Relaxed point defects in LiZnSb (F-43m)

Each is one defect in a periodic cell, named by the atoms that it adds and removes. Nearby atoms may have rearranged, and its site needn't be the most stable one. Unless it was free, the lattice is the bulk crystal's, which may come from another functional.

One interstitial H atom (HLi16Sb16Zn16, charge +1), loosely relaxed in r2SCAN:
49
Lattice="-6.2503 6.2503 -6.2503 6.2503 6.2503 -6.2503 -6.2503 -6.2503 -6.2503" pbc="T T T"
Sb -6.229 6.239 -15.655
Li -6.2 3.178 -15.637
Zn -4.671 4.672 -14.104
Zn -7.833 1.573 -14.036
Li -3.145 3.08 -12.577
Li -6.242 6.23 -12.556
Sb -3.124 6.228 -12.557
Sb -6.223 3.106 -12.535
Li -2.873 9.115 -12.302
Zn -10.926 1.538 -10.973
Zn -4.671 1.546 -10.964
Zn -1.607 4.624 -11.036
Zn -7.789 4.676 -10.98
Zn -4.696 7.769 -10.958
Zn -1.521 10.932 -10.956
Sb -0.211 6.45 -9.665
Li -9.367 -0.03 -9.415
Sb -6.217 -0.035 -9.422
Li -3.106 -0.015 -9.407
Sb -9.303 3.054 -9.424
Li -6.223 3.125 -9.421
Sb -3.109 3.105 -9.405
Li 0.062 3.132 -9.38
Sb -6.247 6.227 -9.407
Li -3.197 6.197 -9.383
Sb -3.103 9.344 -9.406
H 0.983 5.375 -8.823
Zn -4.66 -1.59 -7.857
Zn -7.765 1.515 -7.868
Zn -1.546 1.543 -7.861
Zn -4.683 4.674 -7.852
Zn 1.845 4.411 -7.595
Li -6.206 -0.045 -6.361
Sb -6.226 -3.14 -6.286
Li -3.136 -3.116 -6.262
Sb -3.109 -0.022 -6.292
Sb -6.227 3.125 -6.313
Li -3.084 3.143 -6.324
Sb 0.007 3.086 -6.266
Li -6.231 6.242 -6.295
Sb -3.115 6.222 -6.28
Li 0.052 6.197 -6.255
Sb 3.173 6.246 -6.264
Zn -4.637 1.604 -4.794
Zn -1.551 4.669 -4.715
Sb -3.109 3.098 -3.159
Li 0.013 3.112 -3.157
Li -3.128 -0.056 -3.127
Zn -1.537 1.544 -1.607

One interstitial H atom (HLi16Sb16Zn16, charge -1), loosely relaxed in r2SCAN:
49
Lattice="-6.2503 6.2503 -6.2503 6.2503 6.2503 -6.2503 -6.2503 -6.2503 -6.2503" pbc="T T T"
Zn -4 7.118 -16.456
Li -6.324 3.22 -15.686
Li -1.927 5.025 -14.4
Zn -1.817 7.71 -14.312
Zn -7.899 1.688 -14.1
Zn -4.739 4.758 -14.11
Sb -0.134 3.272 -12.618
Li -0.107 6.406 -12.571
Sb -0.108 9.417 -12.576
Li -6.357 0.09 -12.538
Sb -3.197 0.083 -12.549
Sb -6.325 3.191 -12.528
Li -3.206 3.175 -12.501
Sb -3.242 6.331 -12.437
Li 0.212 0.431 -12.248
Zn -4.729 1.675 -10.999
Zn 1.445 7.866 -11.032
Zn -7.902 -1.467 -10.948
Zn -1.627 4.767 -10.932
Li 0.194 2.916 -9.764
Sb -6.199 0.083 -9.473
Sb 3.014 9.363 -9.458
Sb -3.183 -3.03 -9.423
Sb -0.126 0.02 -9.359
Li -3.17 0.083 -9.433
Li -6.4 3.178 -9.377
Sb -3.202 3.216 -9.41
Sb 3.058 3.319 -9.416
Li -3.211 6.326 -9.392
Sb -0.079 6.342 -9.408
Li 3.04 6.337 -9.43
H -9.215 0.067 -9.214
Zn -4.709 -1.476 -7.852
Zn -1.623 1.688 -7.874
Zn 1.444 4.774 -7.851
Zn 4.609 7.853 -7.863
Zn -4.824 4.767 -7.832
Li 3.103 3.163 -6.371
Sb -3.158 6.288 -6.351
Sb -3.187 0.096 -6.31
Li -0.057 0.093 -6.313
Li -3.204 3.231 -6.295
Sb -0.067 3.196 -6.298
Li -3.546 -3.332 -6.018
Zn -1.636 -1.469 -4.786
Zn 4.637 4.769 -4.794
Zn 1.475 1.681 -4.7
Sb -0.075 0.077 -3.175
Li -0.044 3.173 -3.185

One interstitial H atom (HLi16Sb16Zn16, atomic moments summing to 0.5 μB), relaxed in r2SCAN:
49
Lattice="-6.2503 6.2503 -6.2503 6.2503 6.2503 -6.2503 -6.2503 -6.2503 -6.2503" pbc="T T T"
Li -6.216 3.17 -15.666
Sb -6.216 6.239 -15.661
Zn -7.846 1.608 -14.077
Zn -4.677 4.666 -14.119
Li -3.139 3.076 -12.582
Sb -3.131 6.212 -12.577
Sb -6.236 3.109 -12.535
Li -6.242 6.215 -12.532
Li -2.848 9.084 -12.275
Zn -4.687 1.513 -11
Zn -10.938 1.558 -10.953
Zn -1.599 4.64 -11.049
Zn -1.504 10.938 -10.953
Zn -4.681 7.73 -10.919
Sb -0.259 6.55 -9.737
Li -9.351 -0.036 -9.439
Sb -6.212 -0.032 -9.43
Li -3.1 0 -9.402
Sb -9.296 3.051 -9.414
Li -6.21 3.125 -9.433
Sb -3.093 3.104 -9.425
Sb -6.234 6.206 -9.394
Li -3.144 6.207 -9.393
Li 0.132 3.43 -9.311
Li 2.818 6.12 -9.312
H 0.82 5.236 -8.442
Zn -4.675 -1.572 -7.854
Zn -7.751 1.509 -7.882
Zn -1.502 1.56 -7.881
Zn -4.663 4.674 -7.864
Zn 1.87 4.328 -7.523
Li 0.129 6.117 -6.597
Li -6.215 -0.021 -6.353
Sb -6.234 -3.153 -6.295
Li -3.138 -3.106 -6.258
Sb -3.096 -0.012 -6.299
Sb -6.206 3.137 -6.331
Li -3.055 3.148 -6.337
Li -6.214 6.247 -6.314
Sb -3.093 6.236 -6.293
Sb 0.037 3.008 -6.2
Sb 3.2 6.222 -6.247
Zn -4.622 1.621 -4.81
Zn -1.559 -1.555 -4.702
Zn -1.503 4.689 -4.748
Sb -3.098 3.111 -3.177
Li 0.011 3.094 -3.148
Sb 3.12 3.133 -3.145
Zn -1.56 1.513 -1.636
